Relaxed structures from a DFT study of the reaction O-InMe2* + O3 → O-InMe(OOOMe)* (oxidant's insertion; following O-H* + InMe3 → O-InMe2* + CH4; the grafted In is bonded to one O and one OH of the surface) on α-cristobalite SiO2(101) with 4.9 single silanols per nm²

They can include metastable forms and reference structures, such as a clean host or a free molecule. Learned potentials proposed many of the starting structures, and made any amorphous part.

A slab (C2H21InO64Si32), relaxed in r2SCAN+rVV10 with the first 40 atoms held:
120
Lattice="12.8567 0 0 -2.0524 12.6918 0 0 0 27.5" pbc="T T F"
H 7.08 2.814 6
H 3.353 5.987 6
H -0.375 9.16 6
H 8.755 12.333 6
H 1.73 0.184 6.474
H 10.859 3.357 6.474
H 7.132 6.53 6.474
H 3.405 9.703 6.474
O 5.86 1.102 7.332
O 2.133 4.275 7.332
O 11.262 7.448 7.332
O 7.535 10.621 7.332
Si 6.589 2.542 7.355
Si 2.862 5.715 7.355
Si -0.866 8.888 7.355
Si 8.264 12.061 7.355
Si 2.254 0.294 7.843
O 9.266 0.518 7.774
Si 11.383 3.467 7.843
O 5.539 3.691 7.774
Si 7.656 6.64 7.843
O 1.812 6.864 7.774
Si 3.929 9.813 7.843
O 10.942 10.037 7.774
O 0 2.816 7.898
O 9.129 5.989 7.898
O 5.402 9.162 7.898
O 1.675 12.335 7.898
Si 5.232 0.017 8.345
O 2.383 1.84 8.29
Si 1.505 3.19 8.345
O 11.512 5.013 8.29
Si 10.634 6.363 8.345
O 7.785 8.186 8.29
Si 6.907 9.536 8.345
O 4.058 11.358 8.29
O 7.806 2.577 8.414
O 4.078 5.75 8.414
O 0.351 8.923 8.414
O 9.48 12.096 8.414
Si 9.105 1.719 8.854
O 10.406 2.675 8.865
Si 5.376 4.891 8.859
O 6.68 5.845 8.865
Si 1.651 8.07 8.863
O 2.959 9.017 8.861
Si 10.777 11.237 8.852
O -0.777 12.193 8.863
O 5.283 0.648 9.825
O 1.512 3.829 9.825
O 10.642 6.993 9.83
O 6.948 10.179 9.819
O 10.548 10.661 10.341
O 8.914 1.146 10.355
O 5.174 4.333 10.365
O 1.467 7.563 10.389
Si 4.555 0.388 11.238
O 0.011 2.202 11.247
O 5.475 8.491 11.203
Si 6.248 9.916 11.236
O 1.703 11.68 11.176
Si 0.831 3.6 11.265
O 9.163 5.347 11.255
Si 9.958 6.761 11.267
O 3.562 1.63 11.521
O 5.212 11.119 11.538
O -0.154 4.837 11.597
O 8.943 7.977 11.591
Si 9.357 1.355 11.899
Si 5.606 4.524 11.917
Si 1.893 7.801 11.94
Si 11.032 10.879 11.872
O -0.361 10.263 12.093
O 10.827 0.766 12.182
O 7.088 3.947 12.178
O 3.369 7.199 12.211
O -1.711 12.451 12.23
O 9.443 2.919 12.284
O 5.692 6.089 12.316
O 5.703 0.385 12.396
Si 12.382 1.141 12.384
O 1.992 3.588 12.391
Si 8.639 4.313 12.398
O 11.109 6.784 12.403
Si 4.932 7.508 12.382
O 1.993 9.351 12.376
O 7.383 9.958 12.388
Si 1.155 10.752 12.418
Si 3.301 2.69 12.718
Si 8.713 9.101 12.736
Si 4.986 12.228 12.688
O 8.295 0.539 12.82
O 4.564 3.702 12.847
Si -0.405 5.949 12.75
O 9.974 10.104 12.83
O 0.839 6.973 12.853
O -0.211 1.802 13.85
O 5.247 8.262 13.804
O 1.338 11.586 13.763
O 8.885 4.998 13.857
H 3.133 0.895 14.025
O 2.949 1.853 14.067
H 6.163 8.188 14.115
H 5.035 10.469 14.075
O 4.715 11.387 14.093
H 0.709 1.765 14.151
H 9.795 4.958 14.184
O -0.746 5.213 14.164
O 8.346 8.375 14.15
H -0.34 4.356 14.333
H 8.742 7.515 14.328
H 3.336 8.698 15.228
H 5.419 1.226 15.421
In 2.66 11.318 15.392
H 1.598 8.859 15.535
C 2.586 9.223 15.817
C 5.02 0.579 16.202
H 4.085 1.009 16.559
H 2.756 9.02 16.874
H 5.731 0.532 17.026

A slab (C2H21InO67Si32), relaxed in r2SCAN+rVV10 with the first 40 atoms held:
123
Lattice="12.8567 0 0 -2.0524 12.6918 0 0 0 27.5" pbc="T T F"
H 7.08 2.814 6
H 3.353 5.987 6
H -0.375 9.16 6
H 8.755 12.333 6
H 1.73 0.184 6.474
H 10.859 3.357 6.474
H 7.132 6.53 6.474
H 3.405 9.703 6.474
O 5.86 1.102 7.332
O 2.133 4.275 7.332
O 11.262 7.448 7.332
O 7.535 10.621 7.332
Si 6.589 2.542 7.355
Si 2.862 5.715 7.355
Si -0.866 8.888 7.355
Si 8.264 12.061 7.355
Si 2.254 0.294 7.843
O 9.266 0.518 7.774
Si 11.383 3.467 7.843
O 5.539 3.691 7.774
Si 7.656 6.64 7.843
O 1.812 6.864 7.774
Si 3.929 9.813 7.843
O 10.942 10.037 7.774
O 0 2.816 7.898
O 9.129 5.989 7.898
O 5.402 9.162 7.898
O 1.675 12.335 7.898
Si 5.232 0.017 8.345
O 2.383 1.84 8.29
Si 1.505 3.19 8.345
O 11.512 5.013 8.29
Si 10.634 6.363 8.345
O 7.785 8.186 8.29
Si 6.907 9.536 8.345
O 4.058 11.358 8.29
O 7.806 2.577 8.414
O 4.078 5.75 8.414
O 0.351 8.923 8.414
O 9.48 12.096 8.414
Si 9.101 1.718 8.852
O 10.408 2.67 8.866
Si 5.38 4.893 8.853
O 6.681 5.849 8.864
Si 1.652 8.069 8.859
O 2.957 9.018 8.862
Si 10.776 11.237 8.851
O -0.777 12.191 8.865
O 5.268 0.655 9.826
O 1.517 3.791 9.843
O 10.659 6.997 9.828
O 6.958 10.184 9.816
O 8.87 1.146 10.346
O 10.54 10.662 10.342
O 5.199 4.335 10.357
O 1.473 7.538 10.378
O 9.245 5.297 11.243
O 5.49 8.496 11.192
Si 6.271 9.914 11.238
O 1.719 11.68 11.177
Si 4.568 0.392 11.255
O 0.027 2.184 11.321
Si 0.872 3.568 11.304
Si 9.999 6.731 11.27
O 3.578 1.621 11.587
O -0.107 4.814 11.625
O 8.956 7.92 11.608
O 5.235 11.108 11.556
Si 9.364 1.315 11.877
Si 5.668 4.543 11.894
Si 1.928 7.77 11.919
Si 11.044 10.843 11.869
O -0.341 10.225 12.045
O 10.83 0.677 12.057
O 7.143 3.943 12.143
O 3.404 7.163 12.179
O 9.489 2.871 12.294
O 5.77 6.109 12.284
O 2.03 9.325 12.337
O -1.704 12.404 12.279
O 5.727 0.376 12.396
Si 12.359 1.083 12.39
O 2.037 3.562 12.423
Si 8.698 4.275 12.386
O 11.155 6.771 12.4
Si 4.962 7.499 12.364
O 7.415 9.93 12.382
Si 1.173 10.711 12.379
Si 8.731 9.057 12.74
Si 5 12.213 12.712
O 8.318 0.517 12.831
Si 3.382 2.721 12.767
O 4.618 3.763 12.834
Si -0.363 5.936 12.763
O 10.007 10.045 12.831
O 0.884 6.961 12.86
O 8.934 4.97 13.844
O 5.245 8.243 13.8
O 1.32 11.503 13.753
O 12.531 1.726 13.873
H 6.161 8.178 14.114
H 5.027 10.476 14.11
O 4.711 11.393 14.115
H 3.02 1.05 14.18
O 3.253 1.988 14.201
H 9.841 4.928 14.178
O -0.707 5.221 14.187
O 8.358 8.343 14.159
H 8.725 7.467 14.32
H -0.25 4.399 14.393
H 0.094 1.16 14.533
H 3.505 8.888 15.34
H 1.704 8.758 15.35
In 2.47 11.38 15.456
O -0.535 12.66 15.458
H 5.501 1.167 15.583
C 2.579 9.194 15.823
O -0.704 11.526 16.02
C 5.261 0.471 16.386
O 0.362 10.998 16.568
H 2.586 9.045 16.899
H 6.149 0.241 16.97
H 4.484 0.896 17.018

A slab (C2H21InO67Si32), relaxed in r2SCAN+rVV10 with the first 40 atoms held:
123
Lattice="12.8567 0 0 -2.0524 12.6918 0 0 0 27.5" pbc="T T F"
H 7.08 2.814 6
H 3.353 5.987 6
H -0.375 9.16 6
H 8.755 12.333 6
H 1.73 0.184 6.474
H 10.859 3.357 6.474
H 7.132 6.53 6.474
H 3.405 9.703 6.474
O 5.86 1.102 7.332
O 2.133 4.275 7.332
O 11.262 7.448 7.332
O 7.535 10.621 7.332
Si 6.589 2.542 7.355
Si 2.862 5.715 7.355
Si -0.866 8.888 7.355
Si 8.264 12.061 7.355
Si 2.254 0.294 7.843
O 9.266 0.518 7.774
Si 11.383 3.467 7.843
O 5.539 3.691 7.774
Si 7.656 6.64 7.843
O 1.812 6.864 7.774
Si 3.929 9.813 7.843
O 10.942 10.037 7.774
O 0 2.816 7.898
O 9.129 5.989 7.898
O 5.402 9.162 7.898
O 1.675 12.335 7.898
Si 5.232 0.017 8.345
O 2.383 1.84 8.29
Si 1.505 3.19 8.345
O 11.512 5.013 8.29
Si 10.634 6.363 8.345
O 7.785 8.186 8.29
Si 6.907 9.536 8.345
O 4.058 11.358 8.29
O 7.806 2.577 8.414
O 4.078 5.75 8.414
O 0.351 8.923 8.414
O 9.48 12.096 8.414
Si 9.104 1.719 8.852
O 10.407 2.674 8.865
Si 5.377 4.891 8.856
O 6.68 5.846 8.865
Si 1.651 8.07 8.861
O 2.958 9.017 8.862
Si 10.777 11.238 8.853
O -0.776 12.191 8.864
O 5.278 0.649 9.826
O 1.518 3.822 9.827
O 10.651 6.995 9.828
O 6.942 10.177 9.821
O 8.901 1.145 10.35
O 10.548 10.673 10.347
O 5.182 4.325 10.36
O 1.462 7.554 10.384
O 9.191 5.327 11.245
O 5.491 8.482 11.211
Si 6.259 9.909 11.248
O 1.749 11.654 11.191
Si 4.58 0.377 11.251
O 0.047 2.167 11.254
Si 0.85 3.575 11.271
Si 9.976 6.746 11.267
O 3.562 1.595 11.555
O -0.151 4.797 11.606
O 8.955 7.953 11.6
O 5.221 11.104 11.569
Si 9.369 1.341 11.887
Si 5.632 4.514 11.906
Si 1.906 7.764 11.933
Si 11.046 10.865 11.877
O 10.841 0.736 12.127
O -0.34 10.247 12.062
O 7.114 3.93 12.158
O 3.384 7.161 12.18
O 9.475 2.904 12.281
O 5.722 6.077 12.306
O -1.695 12.429 12.275
O 5.734 0.393 12.397
Si 12.385 1.116 12.383
O 2.017 3.576 12.389
Si 8.664 4.295 12.387
O 11.132 6.767 12.399
Si 4.944 7.486 12.377
O 2.004 9.309 12.392
O 7.407 9.944 12.387
Si 1.177 10.713 12.405
Si 3.328 2.687 12.73
Si 8.73 9.081 12.743
Si 5.007 12.218 12.722
O 8.317 0.538 12.823
O 4.593 3.695 12.839
Si -0.394 5.917 12.753
O 10.001 10.073 12.832
O 0.862 6.929 12.851
O -0.273 1.803 13.848
O 8.9 4.983 13.847
O 5.22 8.221 13.813
O 1.328 11.54 13.761
H 3.068 0.929 14.072
O 3.034 1.9 14.121
H 6.132 8.17 14.136
O 4.739 11.448 14.144
H 9.809 4.947 14.178
O -0.74 5.186 14.168
O 8.364 8.359 14.159
H 4.989 10.514 14.165
H 0.58 1.659 14.278
H -0.368 4.31 14.318
H 8.745 7.49 14.326
H 5.43 0.947 14.85
H 3.31 8.805 15.316
In 2.243 11.274 15.589
C 5.418 0.785 15.922
C 3.126 9.427 16.188
O 0.467 12.337 16.274
H 6.328 0.441 16.394
H 4.738 1.391 16.5
H 4.063 9.641 16.7
H 2.44 8.936 16.876
O 0.783 12.601 17.576
O 1.904 12.023 17.908

A slab (C2H21InO67Si32), relaxed in r2SCAN+rVV10 with the first 40 atoms held:
123
Lattice="12.8567 0 0 -2.0524 12.6918 0 0 0 27.5" pbc="T T F"
H 7.08 2.814 6
H 3.353 5.987 6
H -0.375 9.16 6
H 8.755 12.333 6
H 1.73 0.184 6.474
H 10.859 3.357 6.474
H 7.132 6.53 6.474
H 3.405 9.703 6.474
O 5.86 1.102 7.332
O 2.133 4.275 7.332
O 11.262 7.448 7.332
O 7.535 10.621 7.332
Si 6.589 2.542 7.355
Si 2.862 5.715 7.355
Si -0.866 8.888 7.355
Si 8.264 12.061 7.355
Si 2.254 0.294 7.843
O 9.266 0.518 7.774
Si 11.383 3.467 7.843
O 5.539 3.691 7.774
Si 7.656 6.64 7.843
O 1.812 6.864 7.774
Si 3.929 9.813 7.843
O 10.942 10.037 7.774
O 0 2.816 7.898
O 9.129 5.989 7.898
O 5.402 9.162 7.898
O 1.675 12.335 7.898
Si 5.232 0.017 8.345
O 2.383 1.84 8.29
Si 1.505 3.19 8.345
O 11.512 5.013 8.29
Si 10.634 6.363 8.345
O 7.785 8.186 8.29
Si 6.907 9.536 8.345
O 4.058 11.358 8.29
O 7.806 2.577 8.414
O 4.078 5.75 8.414
O 0.351 8.923 8.414
O 9.48 12.096 8.414
Si 10.774 11.238 8.845
Si 9.108 1.721 8.851
O 10.408 2.679 8.862
Si 5.376 4.891 8.856
O 6.68 5.845 8.864
Si 1.649 8.068 8.857
O 2.957 9.015 8.865
O -0.774 12.186 8.867
O 5.294 0.625 9.836
O 1.538 3.826 9.827
O 10.677 7.008 9.82
O 6.908 10.154 9.839
O 10.504 10.661 10.328
O 8.947 1.156 10.352
O 5.178 4.315 10.355
O 1.436 7.534 10.37
O 0.12 2.116 11.228
O 9.197 5.333 11.194
Si 9.995 6.74 11.249
O 1.79 11.624 11.23
Si 4.631 0.346 11.277
Si 0.889 3.541 11.269
O 5.501 8.499 11.318
Si 6.278 9.922 11.307
O 3.598 1.558 11.571
O -0.144 4.731 11.626
O 8.982 7.943 11.593
O 5.28 11.133 11.675
Si 11.054 10.831 11.834
Si 9.42 1.38 11.886
Si 5.652 4.501 11.894
Si 1.913 7.711 11.908
O -0.338 10.176 11.942
O 7.139 3.913 12.112
O 3.383 7.088 12.105
O 10.888 0.761 12.15
O 9.544 2.95 12.258
Si 8.68 4.308 12.346
O 5.74 6.06 12.298
O -1.663 12.383 12.258
O 5.756 0.358 12.436
Si 12.445 1.089 12.372
O 2.051 3.545 12.395
O 11.151 6.731 12.384
Si 4.922 7.449 12.415
O 1.989 9.249 12.4
O 7.468 9.926 12.407
Si 1.158 10.649 12.369
Si 3.369 2.661 12.732
Si -0.387 5.869 12.748
O 8.355 0.634 12.825
O 4.628 3.67 12.838
O 0.875 6.876 12.843
Si 8.775 9.05 12.758
O 10.055 10.045 12.843
Si 5.078 12.27 12.824
O -0.145 1.763 13.836
O 8.888 5.038 13.795
O 1.171 11.427 13.769
O 5.032 8.074 13.907
H 3.249 0.918 14.078
H 0.783 1.773 14.113
O 3.033 1.863 14.118
H 9.781 4.978 14.16
O -0.732 5.179 14.185
H 8.643 7.35 14.198
H 5.905 8.308 14.239
O 8.533 8.309 14.185
H -0.378 4.297 14.345
O 5.048 11.667 14.311
H 0.179 8.267 14.636
H -1.305 9.393 14.62
H 4.409 11.002 14.599
C -0.562 8.838 15.183
O 3.009 10.245 15.64
In 0.907 10.763 15.69
H -0.814 8.508 16.182
H -1.205 12.268 16.385
O 3.009 9.207 16.53
C -0.307 12.007 16.943
O 1.808 9.058 17.039
H 2.316 0.213 17.176
H -0.563 11.472 17.853

A slab (C2H21InO67Si32), relaxed in r2SCAN+rVV10 with the first 40 atoms held:
123
Lattice="12.8567 0 0 -2.0524 12.6918 0 0 0 27.5" pbc="T T F"
H 7.08 2.814 6
H 3.353 5.987 6
H -0.375 9.16 6
H 8.755 12.333 6
H 1.73 0.184 6.474
H 10.859 3.357 6.474
H 7.132 6.53 6.474
H 3.405 9.703 6.474
O 5.86 1.102 7.332
O 2.133 4.275 7.332
O 11.262 7.448 7.332
O 7.535 10.621 7.332
Si 6.589 2.542 7.355
Si 2.862 5.715 7.355
Si -0.866 8.888 7.355
Si 8.264 12.061 7.355
Si 2.254 0.294 7.843
O 9.266 0.518 7.774
Si 11.383 3.467 7.843
O 5.539 3.691 7.774
Si 7.656 6.64 7.843
O 1.812 6.864 7.774
Si 3.929 9.813 7.843
O 10.942 10.037 7.774
O 0 2.816 7.898
O 9.129 5.989 7.898
O 5.402 9.162 7.898
O 1.675 12.335 7.898
Si 5.232 0.017 8.345
O 2.383 1.84 8.29
Si 1.505 3.19 8.345
O 11.512 5.013 8.29
Si 10.634 6.363 8.345
O 7.785 8.186 8.29
Si 6.907 9.536 8.345
O 4.058 11.358 8.29
O 7.806 2.577 8.414
O 4.078 5.75 8.414
O 0.351 8.923 8.414
O 9.48 12.096 8.414
Si 9.101 1.718 8.851
O 10.407 2.669 8.867
Si 5.378 4.892 8.855
O 6.681 5.848 8.864
Si 1.652 8.069 8.861
O 2.958 9.018 8.861
Si 10.777 11.239 8.853
O -0.776 12.192 8.864
O 5.278 0.648 9.827
O 1.519 3.801 9.838
O 10.654 6.993 9.829
O 6.957 10.183 9.817
O 8.861 1.145 10.344
O 5.191 4.332 10.358
O 1.47 7.543 10.381
O 10.55 10.685 10.354
Si 4.568 0.384 11.249
O 9.224 5.302 11.248
O 5.491 8.481 11.182
Si 6.265 9.903 11.235
O 1.718 11.671 11.176
O 0.028 2.173 11.283
Si 0.862 3.566 11.291
Si 9.991 6.73 11.271
O 3.577 1.617 11.559
O -0.125 4.804 11.615
O 8.957 7.928 11.606
O 5.222 11.094 11.554
Si 9.35 1.317 11.876
Si 5.647 4.529 11.901
Si 1.916 7.771 11.927
Si 11.035 10.867 11.888
O 10.821 0.69 12.053
O -0.352 10.258 12.093
O 7.126 3.938 12.153
O 3.396 7.174 12.185
O 9.47 2.872 12.295
O 5.745 6.094 12.297
O -1.722 12.424 12.326
O 5.721 0.367 12.399
Si 12.344 1.111 12.385
O 2.022 3.557 12.415
Si 8.68 4.278 12.39
O 11.146 6.765 12.401
Si 4.957 7.496 12.363
O 2.008 9.324 12.35
O 7.405 9.928 12.382
Si 1.175 10.723 12.398
Si 8.726 9.062 12.74
Si 4.994 12.202 12.706
O 8.312 0.505 12.827
Si 3.355 2.696 12.752
O 4.599 3.733 12.834
Si -0.374 5.922 12.76
O 9.992 10.06 12.837
O 0.873 6.947 12.855
O 12.482 1.81 13.846
O 8.921 4.971 13.847
O 5.26 8.255 13.785
O 1.367 11.544 13.755
H 3.217 0.949 14.113
H 6.173 8.175 14.104
H 5.029 10.445 14.086
O 4.713 11.365 14.109
O 3.149 1.916 14.152
H 9.829 4.93 14.178
O -0.717 5.194 14.176
O 8.356 8.344 14.159
H -0.315 4.332 14.337
H 8.726 7.469 14.32
H 0.18 1.357 14.497
H 3.465 8.632 15.328
H 1.695 8.706 15.295
O -1.129 11.6 15.296
In 2.622 11.219 15.441
O 1.308 0.1 15.545
H 5.385 1.123 15.565
O -0.321 10.679 15.582
C 2.591 9.108 15.769
C 4.991 0.445 16.321
H 4.054 0.855 16.695
H 2.563 8.882 16.834
H 5.705 0.364 17.14

A slab (C2H21InO67Si32), relaxed in r2SCAN+rVV10 with the first 40 atoms held:
123
Lattice="12.8567 0 0 -2.0524 12.6918 0 0 0 27.5" pbc="T T F"
H 7.08 2.814 6
H 3.353 5.987 6
H -0.375 9.16 6
H 8.755 12.333 6
H 1.73 0.184 6.474
H 10.859 3.357 6.474
H 7.132 6.53 6.474
H 3.405 9.703 6.474
O 5.86 1.102 7.332
O 2.133 4.275 7.332
O 11.262 7.448 7.332
O 7.535 10.621 7.332
Si 6.589 2.542 7.355
Si 2.862 5.715 7.355
Si -0.866 8.888 7.355
Si 8.264 12.061 7.355
Si 2.254 0.294 7.843
O 9.266 0.518 7.774
Si 11.383 3.467 7.843
O 5.539 3.691 7.774
Si 7.656 6.64 7.843
O 1.812 6.864 7.774
Si 3.929 9.813 7.843
O 10.942 10.037 7.774
O 0 2.816 7.898
O 9.129 5.989 7.898
O 5.402 9.162 7.898
O 1.675 12.335 7.898
Si 5.232 0.017 8.345
O 2.383 1.84 8.29
Si 1.505 3.19 8.345
O 11.512 5.013 8.29
Si 10.634 6.363 8.345
O 7.785 8.186 8.29
Si 6.907 9.536 8.345
O 4.058 11.358 8.29
O 7.806 2.577 8.414
O 4.078 5.75 8.414
O 0.351 8.923 8.414
O 9.48 12.096 8.414
Si 9.108 1.719 8.853
O 10.407 2.677 8.865
Si 5.378 4.894 8.855
O 6.681 5.848 8.863
Si 1.65 8.065 8.853
O 2.954 9.019 8.863
Si 10.778 11.236 8.853
O -0.776 12.192 8.863
O 5.214 0.641 9.841
O 1.514 3.847 9.813
O 10.647 7.005 9.825
O 6.967 10.18 9.817
O 1.46 7.482 10.347
O 10.562 10.654 10.342
O 8.934 1.147 10.359
O 5.199 4.346 10.366
O 0.088 2.175 11.247
O 5.455 8.528 11.195
Si 6.263 9.93 11.233
Si 4.547 0.428 11.301
Si 0.85 3.606 11.257
O 9.2 5.345 11.254
Si 9.978 6.768 11.266
O 1.696 11.718 11.307
O 5.247 11.152 11.521
O -0.187 4.805 11.584
O 8.951 7.971 11.599
O 3.592 1.671 11.674
Si 9.414 1.357 11.893
Si 5.658 4.569 11.905
Si 1.921 7.716 11.882
Si 11.061 10.855 11.872
O 3.4 7.11 12.138
O -0.342 10.208 12.084
O 10.886 0.772 12.167
O 7.127 3.955 12.173
O 2.045 9.276 12.247
O -1.665 12.422 12.234
O 9.484 2.919 12.285
O 5.787 6.14 12.281
O 5.755 0.419 12.401
Si 12.448 1.124 12.387
O 2.018 3.67 12.364
Si 8.679 4.313 12.395
O 11.135 6.794 12.397
Si 4.939 7.509 12.353
O 7.388 9.949 12.395
Si 1.183 10.647 12.436
Si -0.398 5.925 12.737
Si 8.724 9.097 12.744
Si 5.033 12.259 12.671
O 8.359 0.541 12.827
Si 3.322 2.815 12.804
O 0.876 6.916 12.828
O 9.987 10.097 12.827
O 4.608 3.807 12.861
O -0.148 1.787 13.849
O 5.176 8.264 13.793
O 8.925 4.984 13.862
O 1.372 11.245 13.89
H 5.093 10.49 14.065
O 4.745 11.399 14.07
H 0.771 1.775 14.162
O 2.916 2.212 14.236
H 9.842 4.966 14.172
O -0.755 5.205 14.155
H 6.07 8.165 14.154
O 8.362 8.38 14.163
H 8.768 7.527 14.347
H -0.315 4.372 14.358
H 6.301 2.373 14.492
H 3.567 1.686 14.777
H 7.989 2.325 15.066
In 2.788 11.364 15.327
C 6.944 2.375 15.375
O 4.574 0.705 15.53
H 6.773 3.27 15.975
O 6.745 1.199 16.152
H 3.417 8.904 16.166
O 5.384 1.197 16.607
C 3.387 9.855 16.695
H 4.376 10.101 17.075
H 2.683 9.796 17.522

A slab (C2H21InO67Si32), relaxed in r2SCAN+rVV10 with the first 40 atoms held:
123
Lattice="12.8567 0 0 -2.0524 12.6918 0 0 0 27.5" pbc="T T F"
H 7.08 2.814 6
H 3.353 5.987 6
H -0.375 9.16 6
H 8.755 12.333 6
H 1.73 0.184 6.474
H 10.859 3.357 6.474
H 7.132 6.53 6.474
H 3.405 9.703 6.474
O 5.86 1.102 7.332
O 2.133 4.275 7.332
O 11.262 7.448 7.332
O 7.535 10.621 7.332
Si 6.589 2.542 7.355
Si 2.862 5.715 7.355
Si -0.866 8.888 7.355
Si 8.264 12.061 7.355
Si 2.254 0.294 7.843
O 9.266 0.518 7.774
Si 11.383 3.467 7.843
O 5.539 3.691 7.774
Si 7.656 6.64 7.843
O 1.812 6.864 7.774
Si 3.929 9.813 7.843
O 10.942 10.037 7.774
O 0 2.816 7.898
O 9.129 5.989 7.898
O 5.402 9.162 7.898
O 1.675 12.335 7.898
Si 5.232 0.017 8.345
O 2.383 1.84 8.29
Si 1.505 3.19 8.345
O 11.512 5.013 8.29
Si 10.634 6.363 8.345
O 7.785 8.186 8.29
Si 6.907 9.536 8.345
O 4.058 11.358 8.29
O 7.806 2.577 8.414
O 4.078 5.75 8.414
O 0.351 8.923 8.414
O 9.48 12.096 8.414
Si 9.109 1.72 8.854
O 10.408 2.678 8.864
Si 5.378 4.893 8.853
O 6.68 5.849 8.863
Si 1.65 8.064 8.852
O 2.953 9.02 8.863
Si 10.777 11.237 8.851
O -0.776 12.191 8.865
O 5.227 0.639 9.839
O 1.518 3.84 9.817
O 10.659 7.012 9.82
O 6.939 10.18 9.823
O 1.464 7.47 10.342
O 10.544 10.658 10.34
O 8.949 1.151 10.362
O 5.196 4.328 10.356
O 9.198 5.349 11.226
O 5.449 8.536 11.227
Si 4.547 0.426 11.291
O 0.098 2.162 11.253
Si 0.857 3.595 11.263
Si 9.982 6.766 11.256
Si 6.259 9.936 11.256
O 1.705 11.711 11.293
O 3.58 1.667 11.641
O -0.181 4.791 11.593
O 8.956 7.97 11.587
O 5.253 11.159 11.584
Si 9.424 1.377 11.896
Si 5.668 4.551 11.89
Si 1.929 7.701 11.876
Si 11.059 10.844 11.865
O -0.34 10.192 12.041
O 7.139 3.94 12.144
O 3.403 7.091 12.139
O 10.889 0.775 12.189
O 2.052 9.265 12.231
O -1.665 12.407 12.248
O 9.515 2.941 12.272
O 5.797 6.123 12.252
O 5.737 0.435 12.408
Si 12.455 1.115 12.394
O 2.018 3.651 12.379
Si 8.684 4.321 12.375
O 11.136 6.786 12.39
Si 4.944 7.487 12.363
O 7.403 9.948 12.401
Si 1.183 10.629 12.405
Si -0.397 5.921 12.736
Si 8.733 9.084 12.742
Si 5.028 12.301 12.7
O 8.353 0.587 12.829
Si 3.336 2.798 12.79
O 4.617 3.791 12.848
O 0.877 6.912 12.824
O 10 10.081 12.832
O 8.919 5.022 13.83
O 5.181 8.189 13.824
O -0.121 1.773 13.859
O 1.338 11.222 13.866
H 0.814 1.838 14.113
O 4.734 11.531 14.145
O 2.953 2.157 14.212
H 9.825 4.973 14.167
O -0.75 5.212 14.161
H 6.08 8.105 14.169
O 8.387 8.348 14.156
H 8.734 7.458 14.284
H 5.188 10.683 14.252
H -0.314 4.378 14.364
H 3.601 1.597 14.735
H 1.88 0.083 15.196
In 2.68 11.284 15.37
O 4.535 0.675 15.661
H 3.698 8.866 15.944
C -0.327 12.516 16.242
H -0.931 11.61 16.306
C 3.501 9.736 16.568
H 1.257 0.634 16.801
O 3.836 0.652 16.903
O 0.914 12.161 16.864
H 4.429 10.083 17.019
H 2.793 9.48 17.353

A slab (C2H21InO67Si32), relaxed in r2SCAN+rVV10 with the first 40 atoms held:
123
Lattice="12.8567 0 0 -2.0524 12.6918 0 0 0 27.5" pbc="T T F"
H 7.08 2.814 6
H 3.353 5.987 6
H -0.375 9.16 6
H 8.755 12.333 6
H 1.73 0.184 6.474
H 10.859 3.357 6.474
H 7.132 6.53 6.474
H 3.405 9.703 6.474
O 5.86 1.102 7.332
O 2.133 4.275 7.332
O 11.262 7.448 7.332
O 7.535 10.621 7.332
Si 6.589 2.542 7.355
Si 2.862 5.715 7.355
Si -0.866 8.888 7.355
Si 8.264 12.061 7.355
Si 2.254 0.294 7.843
O 9.266 0.518 7.774
Si 11.383 3.467 7.843
O 5.539 3.691 7.774
Si 7.656 6.64 7.843
O 1.812 6.864 7.774
Si 3.929 9.813 7.843
O 10.942 10.037 7.774
O 0 2.816 7.898
O 9.129 5.989 7.898
O 5.402 9.162 7.898
O 1.675 12.335 7.898
Si 5.232 0.017 8.345
O 2.383 1.84 8.29
Si 1.505 3.19 8.345
O 11.512 5.013 8.29
Si 10.634 6.363 8.345
O 7.785 8.186 8.29
Si 6.907 9.536 8.345
O 4.058 11.358 8.29
O 7.806 2.577 8.414
O 4.078 5.75 8.414
O 0.351 8.923 8.414
O 9.48 12.096 8.414
Si 9.108 1.72 8.853
O 10.407 2.677 8.865
Si 5.378 4.894 8.856
O 6.681 5.849 8.863
Si 1.65 8.065 8.852
O 2.954 9.019 8.863
Si 10.777 11.236 8.852
O -0.776 12.191 8.864
O 5.216 0.638 9.84
O 1.517 3.841 9.816
O 10.654 7.009 9.822
O 6.959 10.184 9.817
O 1.463 7.481 10.347
O 10.548 10.652 10.339
O 8.936 1.15 10.36
O 5.204 4.346 10.367
O 9.206 5.339 11.235
O 5.448 8.536 11.195
Si 6.26 9.937 11.237
Si 4.541 0.423 11.296
O 0.087 2.169 11.25
Si 0.855 3.598 11.261
Si 9.981 6.763 11.259
O 1.675 11.72 11.294
O 5.253 11.16 11.546
O -0.18 4.8 11.586
O 8.949 7.961 11.593
O 3.594 1.674 11.664
Si 9.411 1.359 11.895
Si 5.659 4.57 11.908
Si 1.921 7.718 11.882
Si 11.05 10.846 11.868
O 3.399 7.116 12.148
O -0.353 10.193 12.066
O 10.882 0.772 12.174
O 7.13 3.964 12.177
O 2.042 9.28 12.245
O -1.673 12.412 12.236
O 9.485 2.921 12.291
O 5.787 6.144 12.276
O 5.734 0.395 12.403
Si 12.447 1.117 12.389
O 2.015 3.655 12.375
Si 8.683 4.319 12.387
O 11.134 6.788 12.393
Si 4.94 7.512 12.352
O 7.39 9.942 12.394
Si 1.167 10.644 12.419
Si -0.396 5.923 12.734
Si 8.721 9.084 12.741
Si 5.026 12.271 12.697
O 8.355 0.551 12.832
Si 3.332 2.808 12.806
O 0.874 6.919 12.827
O 9.984 10.084 12.829
O 4.602 3.816 12.86
O 8.945 5.011 13.843
O 5.185 8.267 13.794
O -0.143 1.777 13.852
O 1.337 11.242 13.878
H 5.076 10.469 14.046
H 9.868 5 14.14
H 6.087 8.176 14.139
O 4.749 11.386 14.089
H 0.779 1.77 14.157
O 2.932 2.188 14.232
O -0.753 5.205 14.154
O 8.359 8.355 14.155
H 8.733 7.481 14.309
H -0.316 4.37 14.353
H 3.573 1.645 14.765
H 8.316 2.403 14.854
O 6.555 1.506 15.069
In 2.773 11.313 15.29
O 4.508 0.646 15.641
C 7.604 2.235 15.662
H 7.252 3.197 16.044
H 3.817 8.991 16.109
O 5.626 1.231 16.221
H 8.09 1.661 16.457
C 3.372 9.811 16.67
H 2.507 9.45 17.222
H 4.101 10.23 17.361
